Relaxed structures: amorphous SiO2/HfO2 with an oxide layer of 75% Gd and 25% Sc

Each slab has the added oxide between SiO2 below and HfO2 above. Learned potentials melted, quenched and relaxed it. DFT then relaxed only its middle, for up to 12 steps.

A slab (Gd6Hf24O108Sc2Si24), relaxed in r2SCAN:
164
Lattice="10.5 0 0 0 10.5 0 0 0 29" pbc="T T F"
O 4.412 6.795 5.227
O 7.144 5.593 5.328
O 6.762 8.245 5.367
O 9.366 8.758 5.375
O 7.743 0.365 5.561
O 1.712 7.989 5.557
Si 6.051 6.814 5.742
O 9.973 4.476 5.809
O 1.966 5.513 5.763
Si 2.872 6.86 5.948
Si 7.913 9.271 5.956
O 7.751 3.126 6.106
Si 8.308 4.665 6.132
O 5.55 1.588 6.237
Si 0.274 8.526 6.195
Si 7.18 1.645 6.436
Si 0.908 4.649 6.669
O 0.64 10.018 6.686
O 3.124 0.401 6.787
O 1.903 3.441 7.192
Si 4.538 0.977 7.355
O 5.881 6.712 7.354
O 10.245 7.582 7.395
O 8.402 5.485 7.529
O 3.268 7.054 7.525
O 7.734 9.245 7.604
Si 1.796 0.036 7.657
O 4.245 4.676 7.73
O 7.498 1.3 8.014
O 0.429 5.288 8.101
Si 4.544 6.226 8.112
Si 3.195 3.532 8.204
Si 9.655 6.299 8.18
O 5.365 10.351 8.205
O 4.045 2.17 8.312
O 1.057 1.199 8.552
Si 6.973 10.341 8.563
O 2.264 9.379 8.703
O 4.937 6.514 9.631
O 2.399 3.292 9.672
O 9.52 6.728 9.705
Si 1.442 1.969 9.966
O 7.282 10.062 10.12
Si 1.885 9.544 10.292
O 0.482 8.764 10.688
O 1.966 0.617 10.768
Si 10.468 7.221 10.925
O 0.288 2.551 10.954
O 1.365 6.375 11.14
O 3.073 8.818 11.054
Si 5.298 6.468 11.196
O 6.098 1.543 11.384
Si 7.32 0.482 11.491
O 6.836 6.043 11.53
O 8.905 0.887 11.637
O 4.017 5.563 11.717
O 5.209 7.889 11.958
O 9.442 6.931 12.144
Si 9.765 2.158 12.173
Si 2.544 6.055 12.202
O 8.65 3.326 12.373
Si 3.876 8.671 12.434
Si 7.917 6.607 12.657
O 6.94 10.439 12.992
O 2.926 7.428 13.139
O 4.206 10.002 13.213
Hf 5.308 1.359 13.255
O 2.016 5.018 13.314
O 7.503 7.836 13.538
O 0.063 2.029 13.61
O 6.206 3.204 13.583
Si 7.711 3.708 13.645
O 7.983 5.355 13.753
O 3.559 2.137 13.962
Sc 1.869 3.205 14.198
Gd 6.686 9.252 14.861
O 0.341 6.893 15.01
O 8.396 3.301 15.059
Gd 2.507 6.336 15.197
O 5.78 0.979 15.279
O 4.681 8.337 15.48
O 0.415 3.804 15.725
O 3.026 4.022 15.705
Gd 9.405 5.519 15.693
Gd 10.299 9.023 15.678
O 8.602 0.267 15.868
O 0.788 0.589 15.934
Hf 9.809 1.99 15.872
O 2.094 8.431 15.922
Sc 4.205 2.203 15.954
Si 3.526 9.184 16.187
O 3.362 0.287 16.265
O 8.204 7.954 16.315
Gd 7.021 0.788 17.456
O 8.414 2.61 17.599
O 3.067 6.101 17.588
O 3.013 2.254 17.715
O 5.618 2.596 17.675
Gd 1.819 4.124 17.716
O 8.347 5.59 17.723
Hf 1.793 0.638 17.828
O 0.391 2.161 17.787
O 0.45 6.071 17.759
O 3.437 8.932 17.83
O 6.142 9.233 17.787
O 5.857 5.768 17.859
Hf 7.111 7.435 17.938
O 0.542 9.231 17.867
Hf 7.045 4.078 18.278
Hf 1.904 7.577 18.312
O 8.62 0.46 19.108
O 8.603 7.714 19.234
O 3.32 0.46 19.347
Hf 4.393 5.843 19.335
Hf 9.726 5.772 19.343
Hf 4.353 2.293 19.35
Hf 9.645 2.321 19.353
O 3.368 4.114 19.436
Hf 4.712 9.37 19.376
Hf 9.772 9.392 19.444
O 8.483 4.043 19.701
O 0.485 4.088 19.716
O 0.608 0.571 19.787
O 5.804 0.639 19.752
O 3.267 7.499 19.776
O 5.86 7.563 19.78
O 5.832 4.035 19.86
O 0.554 7.543 19.869
O 9.937 2.322 21.445
O 9.935 5.821 21.445
O 9.935 9.322 21.445
O 4.683 2.324 21.469
O 4.682 5.823 21.468
O 4.681 9.322 21.468
O 1.964 2.316 21.654
O 7.209 2.325 21.652
O 1.963 5.817 21.651
O 7.209 5.822 21.653
O 1.964 9.318 21.654
O 7.207 9.323 21.655
Hf 0.85 0.567 21.933
Hf 6.094 0.574 21.95
Hf 0.85 4.067 21.93
Hf 0.849 7.568 21.93
Hf 6.094 4.073 21.951
Hf 6.094 7.572 21.95
Hf 8.687 2.322 23.032
Hf 3.429 5.817 23.049
Hf 8.687 5.821 23.032
Hf 8.686 9.321 23.032
Hf 3.43 2.316 23.052
Hf 3.43 9.317 23.052
O 4.725 0.571 23.424
O 9.977 0.572 23.4
O 4.725 4.071 23.426
O 9.98 4.069 23.401
O 4.725 7.568 23.425
O 9.979 7.572 23.399
O 2.281 0.567 23.473
O 7.538 0.575 23.467
O 2.282 4.067 23.468
O 7.54 4.074 23.468
O 2.282 7.566 23.468
O 7.54 7.572 23.467

A slab (Gd6Hf24O108Sc2Si24), relaxed in r2SCAN:
164
Lattice="10.5 0 0 0 10.5 0 0 0 29" pbc="T T F"
O 4.008 6.889 5.142
O 0.987 2.714 5.28
O 1.86 5.415 5.268
O 1.375 8.033 5.326
O 0.278 0.039 5.472
O 5.607 4.732 5.512
O 6.736 7.254 5.527
Si 2.464 6.873 5.738
O 9.162 8.438 5.68
Si 5.41 6.345 5.836
O 5.872 1.86 5.863
Si 0.933 4.253 5.901
O 9.908 4.815 6.007
Si 0.179 8.973 5.979
Si 1.073 1.298 6.131
O 6.916 9.828 6.125
Si 6.163 3.413 6.329
O 7.766 3.491 6.348
Si 7.649 8.38 6.317
O 2.594 0.757 6.353
Si 6.219 0.589 6.86
Si 8.824 4.387 7.147
O 1.383 4.031 7.431
O 5.21 6.527 7.434
O 2.664 7.051 7.358
O 4.829 0.07 7.556
O 0.377 8.959 7.577
O 0.527 1.597 7.661
Si 3.307 0.58 7.808
O 5.564 3.476 7.83
O 8.032 5.595 7.827
O 7.77 8.082 7.928
O 7.292 1.156 7.972
Si 3.836 6.4 8.285
O 3.392 2.081 8.43
Si 0.557 3.048 8.41
O 9.531 3.603 8.388
O 3.46 4.846 8.408
Si 9.435 8.677 8.48
Si 4.21 3.451 8.694
O 2.446 10.055 8.77
O 9.058 10.069 9.179
Si 8.147 6.364 9.292
Si 7.833 0.624 9.426
O 9.5 7.358 9.411
O 4.007 7.177 9.681
O 1.177 3.114 9.867
O 6.711 6.9 9.867
O 4.731 3.425 10.24
O 8.485 1.851 10.284
O 8.556 5.295 10.445
O 6.732 10.427 10.406
Si 5.343 6.999 10.683
Gd 3.082 9.352 10.726
O 4.328 0.448 11.405
Si 1.396 3.565 11.413
Si 4.369 4.212 11.598
O 2.764 4.424 11.603
O 5.088 5.676 11.572
O 5.081 8.258 11.605
Si 5.867 0.345 11.778
O 0.288 4.695 11.779
O 1.121 9.294 11.763
Si 8.171 2.096 11.862
Si 9.196 4.958 11.876
O 6.61 1.788 12.192
O 1.344 2.215 12.245
O 8.45 3.597 12.353
Sc 0.429 0.528 12.486
O 8.982 1.041 12.788
O 4.857 3.542 12.955
O 9.009 6.094 13.018
O 6.209 10.067 13.193
Gd 1.018 8.003 13.686
O 3.05 8.681 13.848
Gd 5.368 8.063 13.869
O 0.608 10.067 14.233
Si 5.26 3.913 14.485
O 6.171 5.252 14.521
Gd 7.234 0.959 14.662
Hf 8.192 5.882 14.843
O 7.213 7.716 14.954
O 5.835 2.599 15.266
O 3.809 4.048 15.278
O 0.323 1.972 15.415
Si 0.109 0.413 15.556
O 8.874 4.269 15.614
O 3.55 0.633 15.661
O 9.042 10.46 15.691
O 9.517 7.176 15.793
O 4.409 7.749 15.803
O 1.643 7.679 15.875
Hf 3.02 9.202 15.926
O 6.487 10.239 16.317
Sc 8.066 8.748 16.437
Hf 3.945 2.281 16.549
Gd 3.432 5.896 16.477
O 1.075 10.238 16.714
O 1.386 5.269 16.936
Gd 10.452 3.524 16.96
Hf 0.31 6.92 17.382
O 4.681 4.824 17.81
O 3.896 9.172 17.864
O 2.539 2.394 17.958
O 9.572 5.433 18.031
O 4.941 1.486 18.088
O 9.572 8.746 18.051
O 9.751 1.545 18.232
O 6.968 8.433 18.187
Hf 5.748 10.077 18.173
Hf 0.321 10.364 18.605
O 1.547 7.927 18.712
O 7.223 0.164 19.428
O 7.216 3.49 19.363
O 2.003 0.055 19.6
Hf 3.484 1.621 19.593
Hf 5.27 5.124 19.588
O 6.926 6.186 19.58
Hf 8.319 1.871 19.704
Hf 8.572 5.11 19.701
Hf 3.117 8.63 19.671
Hf 8.315 8.601 19.687
O 4.261 6.914 20.063
O 4.488 10.312 20.115
O 4.413 3.32 20.214
O 9.653 3.383 20.213
O 9.445 6.982 20.196
O 9.599 10.237 20.206
O 3.132 1.627 21.814
O 8.382 1.63 21.803
O 3.131 5.126 21.814
O 8.385 5.132 21.8
O 3.128 8.634 21.815
O 8.382 8.641 21.8
O 0.413 1.631 22.006
O 5.66 1.629 22.008
O 0.414 5.129 22.002
O 5.66 5.132 22
O 0.411 8.633 22.007
O 5.657 8.631 22.001
Hf 4.546 3.379 22.294
Hf 9.799 3.379 22.285
Hf 4.545 6.88 22.295
Hf 9.801 6.881 22.283
Hf 4.543 10.38 22.297
Hf 9.797 10.383 22.288
Hf 1.883 1.628 23.4
Hf 7.137 1.629 23.391
Hf 1.882 5.126 23.398
Hf 7.136 5.132 23.385
Hf 1.881 8.63 23.401
Hf 7.135 8.632 23.386
O 0.735 3.38 23.821
O 3.18 3.376 23.77
O 5.99 3.384 23.816
O 8.43 3.382 23.756
O 0.738 6.878 23.816
O 3.18 6.879 23.77
O 5.991 6.882 23.814
O 8.433 6.884 23.753
O 0.736 10.381 23.821
O 3.179 10.379 23.776
O 5.989 10.378 23.819
O 8.431 10.383 23.763

A slab (Gd6Hf24O108Sc2Si24), relaxed in r2SCAN:
164
Lattice="10.5 0 0 0 10.5 0 0 0 29" pbc="T T F"
O 7.545 0.778 5.149
O 10.329 0.141 5.265
O 1.851 8.677 5.376
O 4.796 1.503 5.492
O 2.276 0.732 5.642
O 2.401 5.958 5.594
O 6.737 3.185 5.661
Si 8.825 0.057 5.877
Si 6.364 1.635 5.906
O 4.416 7.71 5.878
O 8.548 8.969 5.872
Si 2.773 7.508 6.03
Si 1.202 10.078 5.97
O 6.147 5.694 6.072
O 2.776 3.269 6.152
Si 3.366 1.736 6.259
O 0.393 4.509 6.609
Si 2.027 4.667 6.562
Si 6.69 4.343 6.773
O 9.346 6.672 6.813
Si 5.548 6.995 6.834
Si 8.456 7.984 7.138
O 8.212 4.478 7.316
O 6.854 7.806 7.346
O 8.913 0.657 7.409
Si 9.656 5.201 7.424
O 6.475 1.238 7.488
O 2.497 7.604 7.629
O 0.888 9.844 7.56
O 3.584 1.217 7.775
O 5.593 3.934 7.915
O 2.55 5.073 8.05
O 4.798 6.534 8.194
O 9.142 8.653 8.442
Si 7.773 1.135 8.471
Si 3.217 6.475 8.54
Si 0.05 9.358 8.863
O 10.115 5.268 8.972
Si 4.139 0.863 9.276
O 4.708 9.856 9.304
O 7.455 10.392 9.433
O 8.484 2.202 9.463
Si 5.301 3.647 9.494
O 5.318 2.018 9.727
O 10.202 0.156 9.801
O 0.778 8.357 9.911
Gd 6.345 8.716 9.899
O 3.883 4.097 10.087
O 3.204 6.835 10.099
O 6.448 4.535 10.257
O 2.993 1.111 10.379
Si 9.236 1.2 10.565
Gd 10.424 4.651 10.948
O 7.504 6.877 11.218
O 10.165 2.288 11.354
Sc 3.258 2.756 11.414
Si 7.132 5.31 11.489
Si 0.759 8.103 11.522
Si 3.533 7.238 11.626
O 8.292 0.656 11.709
O 4.981 8.027 11.818
O 0.138 6.629 11.902
O 8.473 4.534 11.973
O 2.292 8.157 12.079
O 1.533 3.433 12.255
O 10.238 9.011 12.387
O 3.639 5.883 12.483
O 6.244 10.089 12.695
Si 0.497 2.288 12.793
O 4.356 3.291 12.948
O 6.2 5.155 12.868
Sc 8.82 7.459 12.963
Si 7.499 0.616 13.119
Si 4.617 4.812 13.232
O 1.028 0.859 13.255
Si 5.663 8.679 13.251
O 7.104 2.054 13.668
O 6.896 7.819 13.871
O 10.055 2.833 14.017
O 8.498 10.334 14.104
Gd 8.05 3.913 14.232
O 4.415 8.801 14.232
O 9.099 5.94 14.295
Hf 10.463 10.007 14.379
O 4.387 5.205 14.793
O 9.591 8.189 14.821
O 1.546 8.576 14.927
O 0.993 4.658 15.182
Hf 0.548 6.584 15.201
Hf 3.333 8.343 15.794
O 10.262 0.766 15.957
Hf 0.466 2.924 15.967
O 6.725 5.121 16.007
Gd 7.905 7.309 15.996
Si 5.193 5.704 16.062
O 2.441 6.592 16.411
O 5.176 7.281 16.38
O 2.108 1.921 16.534
O 9.204 3.619 16.844
O 10.012 6.56 16.804
O 3.611 9.656 17.233
O 4.664 4.952 17.47
O 8.17 8.686 17.746
O 1.175 4.269 17.849
O 0.861 9.462 17.83
Gd 9.415 0.061 17.906
Hf 2.247 0.545 17.916
O 6.127 2.309 18.085
Hf 6.524 4.21 18.123
Hf 2.786 5.489 18.142
Hf 9.74 5.138 18.194
O 7.864 5.769 18.404
O 0.522 1.458 18.727
O 2.664 7.182 19.063
O 3.25 1.835 19.184
Gd 4.594 8.723 19.233
O 10.122 6.825 19.404
Hf 8.187 7.728 19.509
Hf 1.005 8.365 19.5
Hf 1.222 3.076 19.59
O 6.284 7.516 19.591
O 5.86 0.055 19.847
Hf 5.138 1.941 19.789
O 9.99 4.091 19.891
O 2.704 4.46 19.904
O 9.664 9.41 19.923
O 2.566 9.721 19.918
O 6.027 4.045 19.951
O 0.984 3.13 21.587
O 4.485 3.13 21.585
O 7.987 3.132 21.583
O 0.977 8.382 21.58
O 4.486 8.38 21.58
O 7.996 8.382 21.58
O 0.984 0.409 21.774
O 4.485 0.405 21.776
O 7.987 0.408 21.771
O 0.982 5.656 21.776
O 4.483 5.655 21.777
O 7.984 5.658 21.772
Hf 2.731 4.541 22.07
Hf 6.235 4.542 22.067
Hf 9.732 4.539 22.067
Hf 2.732 9.794 22.063
Hf 6.237 9.793 22.061
Hf 9.735 9.79 22.065
Hf 0.984 1.875 23.169
Hf 4.485 1.877 23.166
Hf 7.987 1.875 23.165
Hf 0.981 7.129 23.164
Hf 4.484 7.128 23.163
Hf 7.986 7.128 23.163
O 2.735 3.17 23.543
O 6.236 3.17 23.538
O 9.73 3.167 23.541
O 2.73 8.421 23.531
O 6.237 8.42 23.532
O 9.735 8.419 23.543
O 2.734 0.729 23.591
O 6.236 0.728 23.59
O 9.735 0.725 23.592
O 2.733 5.981 23.592
O 6.235 5.98 23.59
O 9.731 5.976 23.592

A slab (Gd6Hf24O108Sc2Si24), relaxed in r2SCAN:
164
Lattice="10.5 0 0 0 10.5 0 0 0 29" pbc="T T F"
O 3.939 5.173 5.226
O 6.318 6.711 5.203
O 8.316 8.392 5.381
O 9.181 1.003 5.523
O 1.421 1.264 5.456
O 1.202 4.577 5.521
O 3.978 0.631 5.657
O 8.992 4.563 5.719
O 10.44 6.802 5.729
O 5.67 9.144 5.689
O 0.269 9.429 5.657
O 6.534 1.057 5.881
Si 5.37 5.598 5.894
Si 0.126 0.5 6.04
Si 6.825 8.054 5.964
O 6.305 4.277 6.051
Si 2.709 4.539 6.113
Si 9.786 8.22 6.087
Si 10.389 5.257 6.202
Si 5.329 0.082 6.332
Si 2.78 1.459 6.326
O 3.137 3.019 6.41
Si 7.97 1.132 6.604
Si 7.769 4.099 6.709
O 8.038 2.604 7.239
O 4.993 6.322 7.295
O 2.613 5.385 7.497
O 7.034 8.044 7.593
O 0.086 0.824 7.652
O 9.595 8.329 7.703
O 8.042 10.459 7.716
O 2.591 0.856 7.827
O 10.423 5.112 7.836
O 5.168 0.045 7.955
O 7.86 4.992 8.059
Si 3.793 6.082 8.338
Si 8.206 8.943 8.281
Si 1.27 0.757 8.753
Si 9.235 4.966 8.928
O 3.283 7.504 8.97
O 4.4 4.861 9.32
O 1.497 9.718 9.369
Si 4.888 0.548 9.473
O 4.312 2.088 9.634
O 9.607 3.628 9.633
O 8.194 8.701 9.873
Si 2.759 8.775 9.874
O 0.91 1.697 10.031
O 9.102 6.169 9.987
O 6.618 3.142 10.101
O 3.928 9.888 10.139
O 6.333 0.508 10.204
Si 4.961 3.546 10.187
O 8.841 1.407 10.476
Si 10.056 2.467 10.588
Si 7.24 1.72 10.79
Si 8.786 7.521 10.817
O 2.264 8.065 11.266
O 10.222 8.03 11.401
O 4.742 3.862 11.733
O 10.362 3.175 12.015
O 0.921 5.694 12.027
O 7.785 7.178 12.046
Si 1.045 7.304 12.081
O 7.193 1.903 12.354
Gd 6.574 3.835 12.927
Si 0.067 4.567 12.914
Gd 0.681 10.126 12.96
O 9.08 5.299 13.183
O 9.173 10.242 13.446
O 1.062 7.968 13.548
Si 8.091 6.587 13.566
O 0.752 4.168 14.262
O 6.792 5.941 14.251
O 8.656 7.87 14.415
Si 8.435 9.531 14.677
O 6.39 2.937 14.792
O 6.872 9.795 14.932
O 1.174 10.375 14.912
Gd 0.488 7.914 15.864
Gd 5.737 1.117 15.985
O 4.462 6.307 15.976
Gd 5.696 8.092 16.007
Gd 5.744 4.532 16.117
O 1.738 6.189 16.093
O 9.262 9.803 16.09
Sc 0.417 4.603 16.201
O 9.552 6.129 16.246
O 4.393 9.798 16.247
O 4.3 2.806 16.345
Sc 0.427 1.008 16.351
O 9.917 2.711 16.392
Hf 3.113 6.259 17.503
O 2.073 8.27 17.61
O 7.402 1.035 17.701
O 2.082 1.053 17.705
O 2.049 4.253 17.697
O 7.394 4.466 17.714
O 7.334 8.017 17.671
O 9.951 8.048 18.024
O 9.945 0.856 18.139
O 4.709 1.013 18.139
O 4.588 4.662 18.129
O 4.595 7.907 18.056
Hf 3.528 9.74 18.141
Hf 3.511 2.793 18.189
Hf 8.783 2.755 18.205
O 9.944 4.526 18.2
Hf 8.801 6.258 18.166
Hf 8.666 9.708 18.244
O 2.013 6.277 19.346
Hf 6.165 1.038 19.524
Hf 0.965 4.498 19.526
Hf 6.08 4.58 19.528
Hf 6.025 7.917 19.515
Hf 0.912 8.038 19.482
Hf 0.938 1.002 19.55
O 7.285 2.765 19.634
O 7.31 6.261 19.567
O 7.244 9.749 19.628
O 2.045 2.727 19.738
O 2.044 9.781 19.662
O 10.009 2.702 19.908
O 4.778 2.794 19.925
O 10.035 6.322 19.929
O 4.747 9.704 19.908
O 9.978 9.692 19.951
O 4.883 6.268 20.074
O 0.695 0.996 21.604
O 5.945 0.997 21.606
O 0.695 4.505 21.602
O 5.945 4.502 21.605
O 0.697 8.003 21.603
O 5.946 8.003 21.605
O 3.418 1.006 21.799
O 8.667 1.007 21.799
O 3.418 4.505 21.8
O 8.666 4.506 21.798
O 3.418 8.005 21.799
O 8.669 8.004 21.799
Hf 4.532 2.756 22.092
Hf 9.781 2.757 22.088
Hf 4.533 6.257 22.089
Hf 9.783 6.255 22.087
Hf 4.534 9.755 22.088
Hf 9.783 9.756 22.087
Hf 1.947 1.003 23.188
Hf 7.198 1.003 23.19
Hf 1.946 4.505 23.188
Hf 7.198 4.505 23.19
Hf 1.947 8.004 23.188
Hf 7.199 8.004 23.189
O 0.655 2.757 23.558
O 3.095 2.754 23.616
O 5.905 2.754 23.563
O 8.346 2.756 23.615
O 0.654 6.257 23.56
O 3.095 6.254 23.613
O 5.905 6.258 23.561
O 8.347 6.253 23.614
O 0.654 9.755 23.56
O 3.095 9.755 23.612
O 5.905 9.756 23.561
O 8.346 9.754 23.612

A slab (Gd6Hf24O108Sc2Si24), relaxed in r2SCAN:
164
Lattice="10.5 0 0 0 10.5 0 0 0 29" pbc="T T F"
O 1.486 5.811 5.107
O 1.448 0.438 5.401
O 2.027 2.975 5.363
O 0.643 8.482 5.464
O 9.312 0.175 5.782
O 3.98 1.221 5.779
Si 1.259 4.335 5.821
O 6.756 0.891 5.944
O 10.128 4.132 5.86
Si 1.515 7.2 6.016
O 5.111 9.277 6.025
Si 0.287 9.986 6.023
Si 2.407 1.551 6.097
O 3.102 7.544 6.23
Si 5.26 0.381 6.349
Si 8.188 0.898 6.756
Si 4.492 8.036 6.908
O 7.865 5.227 7.037
O 8.543 2.497 7.083
Si 9.067 4.085 7.116
O 5.612 6.841 7.104
O 1.867 4.511 7.324
O 0.76 6.857 7.423
O 0.387 9.993 7.646
O 2.063 1.444 7.727
O 5.217 0.581 7.95
Si 6.961 6.324 7.902
O 8.077 10.421 8.101
Si 0.943 5.465 8.244
O 7.754 7.709 8.335
O 10.018 4.666 8.367
O 4.125 8.691 8.365
Si 0.948 0.635 8.648
Si 7.799 9.155 9.069
Si 4.861 9.972 9.058
O 10.361 1.776 9.194
O 6.639 5.493 9.256
O 1.614 5.782 9.685
O 6.297 9.429 9.677
O 1.134 10.142 9.927
O 9.123 8.988 10.013
O 3.909 0.114 10.146
O 8.308 3.509 10.072
Si 9.397 2.333 10.426
Si 7.147 4.603 10.535
Si 0.022 9.296 10.77
O 8.445 1.137 10.963
Si 1.282 6.388 11.144
O 0.9 7.977 11.191
O 2.053 1.561 11.345
O 5.835 4.05 11.267
Si 3.3 0.577 11.544
O 7.906 5.612 11.578
O 10.341 2.737 11.701
O 0.032 5.617 11.749
O 2.65 6.478 12.078
O 10.112 10.036 12.145
O 4.409 1.545 12.255
Si 8.66 0.318 12.355
Gd 4.079 4.54 12.445
O 2.925 9.787 12.43
Si 1.277 2.478 12.456
O 2.056 3.857 12.61
Si 9.145 5.813 12.58
O 7.395 9.894 12.636
O 9.134 7.323 13.162
Hf 2.485 8.13 13.296
O 8.973 1.308 13.621
Si 4.968 1.731 13.755
O 6.519 1.887 13.808
O 9.162 4.732 13.791
O 1.381 1.68 13.938
O 5.113 5.569 14.116
Sc 8.059 3.096 14.318
O 4.14 8.031 14.337
O 0.835 8.262 14.27
O 4.146 3.029 14.398
Si 9.751 7.936 14.546
Gd 6.783 9.911 14.65
O 4.466 0.524 14.724
Si 5.193 6.972 14.958
O 9.036 9.318 14.971
O 6.636 7.67 15.175
Gd 10.099 0.763 15.467
Hf 2.809 1.556 15.526
O 2.077 6.088 15.624
O 9.541 6.8 15.688
O 9.389 2.877 15.757
Gd 0.114 4.835 15.786
O 6.786 3.905 15.883
Sc 4.913 4.319 15.904
O 7.624 0.667 16.299
O 1.749 3.078 16.3
O 1.848 10.498 16.27
O 4.818 6.379 16.433
Gd 7.711 6.859 17.119
O 4.048 1.978 17.269
Hf 2.705 6.542 17.345
Gd 7.901 2.828 17.581
O 8.991 4.892 17.619
O 3.754 8.376 17.688
O 9.639 1.066 17.78
O 3.779 4.727 17.76
O 9.052 8.513 17.755
O 6.469 8.83 17.981
Hf 7.928 10.2 18.02
O 1.212 5.176 18.068
O 1.318 7.975 18.113
Hf 2.363 9.81 18.133
Hf 2.341 3.3 18.206
O 1.971 1.321 18.526
O 6.026 3.411 18.729
O 6.723 0.995 18.898
O 6.248 6.467 19.001
Hf 4.919 1.617 19.121
Hf 5.044 8.207 19.201
Hf 10.074 4.766 19.301
Hf 10.233 8.39 19.319
Hf 5.041 4.963 19.382
Hf 0.149 1.307 19.453
O 0.902 3.216 19.6
O 4.018 10.156 19.553
O 8.935 3.113 19.746
O 1.038 9.941 19.658
O 3.723 3.174 19.842
O 3.737 6.628 19.754
O 9.332 6.621 19.806
O 9.012 10.095 19.836
O 4.951 1.379 21.44
O 10.198 1.388 21.428
O 4.955 4.881 21.438
O 10.2 4.885 21.432
O 4.955 8.373 21.443
O 10.202 8.382 21.433
O 2.424 1.374 21.624
O 7.67 1.389 21.632
O 2.424 4.873 21.626
O 7.673 4.89 21.637
O 2.429 8.372 21.631
O 7.673 8.385 21.635
Hf 3.541 3.125 21.917
Hf 8.786 3.138 21.917
Hf 3.543 6.622 21.921
Hf 8.788 6.637 21.921
Hf 3.541 10.124 21.922
Hf 8.786 10.137 21.915
Hf 0.951 1.376 23.012
Hf 6.202 1.383 23.026
Hf 0.952 4.874 23.015
Hf 6.202 4.883 23.028
Hf 0.953 8.374 23.017
Hf 6.204 8.381 23.03
O 2.1 3.122 23.439
O 4.908 3.133 23.395
O 7.351 3.135 23.448
O 10.158 3.133 23.388
O 2.097 6.621 23.44
O 4.905 6.625 23.403
O 10.156 6.632 23.394
O 2.096 10.123 23.439
O 4.905 10.13 23.401
O 7.348 10.135 23.445
O 10.155 10.137 23.386
O 7.35 6.637 23.453

A slab (Gd6Hf24O108Sc2Si24), relaxed in r2SCAN:
164
Lattice="10.5 0 0 0 10.5 0 0 0 29" pbc="T T F"
O 3.78 10.468 5.28
O 1.109 0.936 5.359
O 6.567 9.819 5.539
O 9.047 0.356 5.569
O 8.426 7.992 5.697
Si 2.573 0.771 6.04
Si 8.095 9.594 6.071
Si 10.237 1.318 6.194
O 10.096 2.97 6.204
O 6.473 6.124 6.196
Si 5.128 10.182 6.204
O 3.135 2.263 6.378
O 8.878 5.301 6.443
Si 7.968 6.648 6.553
O 5.051 3.951 6.723
O 5.435 1.147 6.886
O 4.681 8.892 7.089
Si 4.541 2.48 7.174
Si 9.962 4.317 7.166
Si 5.628 5.337 7.346
O 0.673 5.413 7.446
O 2.347 10.496 7.475
O 10.433 0.871 7.748
O 8.275 9.634 7.684
O 2.32 7.533 7.864
O 4.578 6.407 7.954
O 7.896 7.128 8.122
Si 3.906 7.888 8.103
Si 0.96 6.769 8.339
O 10.276 7.886 8.327
O 6.603 4.826 8.545
Si 1.273 0.52 8.579
O 9.624 3.639 8.613
Si 8.754 8.41 8.636
O 4.354 2.448 8.781
O 1.799 1.913 9.216
O 4.042 8.617 9.54
Si 3.099 2.733 9.744
O 1.072 9.908 9.74
O 2.769 4.308 9.832
O 1.181 6.361 9.909
O 8.468 8.821 10.14
Si 9.3 3.521 10.188
Si 6.752 4.987 10.19
O 8.334 4.774 10.456
O 8.619 2.09 10.594
Si 2.331 5.565 10.736
O 6.447 6.476 10.786
O 3.606 6.517 11.003
O 0.109 3.697 11.137
O 5.858 3.94 11.061
Si 3.879 8.102 11.052
O 3.423 2.2 11.216
Si 1.225 9.653 11.331
Si 8.765 9.01 11.702
O 2.56 8.785 11.768
O 5.219 8.425 11.889
O 10.384 8.925 11.895
O 1.508 0.557 12.027
Si 8.284 1.574 12.126
O 1.811 5.209 12.237
Si 6.335 7.247 12.209
O 8.195 10.418 12.236
Si 2.611 1.656 12.481
O 7.865 7.901 12.521
O 6.761 1.937 12.568
Si 0.73 4.002 12.597
Si 6.225 3.524 12.651
O 7.479 4.432 13.031
O 9.407 2.063 13.124
O 1.663 2.785 13.178
O 3.681 1.089 13.519
O 5.894 6.507 13.55
O 4.975 3.512 13.671
O 10.489 4.571 13.892
Gd 8.433 5.757 14.424
Gd 2.917 9.674 14.57
O 5.075 8.958 14.702
O 0.821 10.494 14.703
Gd 6.763 10.287 14.761
O 10.319 7.341 14.906
Gd 10.175 1.981 15.087
Gd 1.496 5.895 15.101
Hf 4.242 2.392 15.206
Sc 5.206 7.144 15.354
O 8.799 0.241 15.538
O 2.922 7.537 15.504
O 5.945 1.484 15.585
O 2.949 4.043 15.711
O 8.512 3.99 15.677
Sc 10.281 9.204 15.698
O 3.066 0.87 15.85
O 7.208 7.05 15.904
O 1.414 9.367 17.244
O 4.314 6.216 17.335
O 6.68 9.354 17.253
O 9.572 2.366 17.416
O 1.645 5.851 17.353
O 4.188 2.456 17.457
O 9.412 5.984 17.49
O 9.294 9.091 17.535
O 1.656 2.385 17.559
Hf 8.329 4.141 17.599
O 3.928 9.364 17.557
Gd 7.976 0.713 17.709
Hf 2.803 4.06 17.73
Hf 2.754 7.68 17.695
Hf 2.708 0.585 17.791
Hf 7.897 7.537 17.77
O 6.951 2.803 18.143
O 6.96 5.534 18.176
Hf 5.396 9.403 18.947
Hf 0.189 5.901 19.034
Hf 5.34 2.267 19.089
Hf 0.232 2.366 19.064
Hf 5.305 6.043 19.076
Hf 0.095 9.331 19.062
O 1.254 0.538 19.218
O 1.367 4.178 19.24
O 1.299 7.642 19.152
O 6.494 7.735 19.229
O 6.417 0.567 19.274
O 4.249 4.195 19.388
O 9.3 0.608 19.505
O 3.943 0.675 19.461
O 9.344 4.112 19.46
O 3.953 7.63 19.482
O 9.262 7.578 19.546
O 10.424 2.382 21.149
O 10.428 5.878 21.148
O 10.427 9.379 21.149
O 5.177 2.382 21.155
O 5.177 5.884 21.156
O 5.18 9.379 21.154
O 7.898 2.383 21.343
O 2.65 5.886 21.35
O 7.9 5.886 21.342
O 7.901 9.383 21.343
O 2.652 2.385 21.351
O 2.649 9.387 21.351
Hf 3.766 0.635 21.643
Hf 9.015 0.635 21.631
Hf 3.766 4.136 21.64
Hf 9.014 4.134 21.629
Hf 3.764 7.637 21.642
Hf 9.016 7.634 21.63
Hf 1.179 2.384 22.736
Hf 6.431 2.382 22.737
Hf 1.178 5.882 22.736
Hf 6.433 5.884 22.737
Hf 1.177 9.383 22.737
Hf 6.434 9.381 22.737
O 5.139 0.633 23.112
O 10.386 0.633 23.104
O 5.138 4.136 23.112
O 10.385 4.134 23.104
O 5.138 7.639 23.111
O 10.384 7.634 23.104
O 2.325 0.635 23.166
O 7.581 0.633 23.159
O 2.326 4.134 23.164
O 7.579 4.134 23.156
O 2.324 7.634 23.165
O 7.581 7.632 23.16
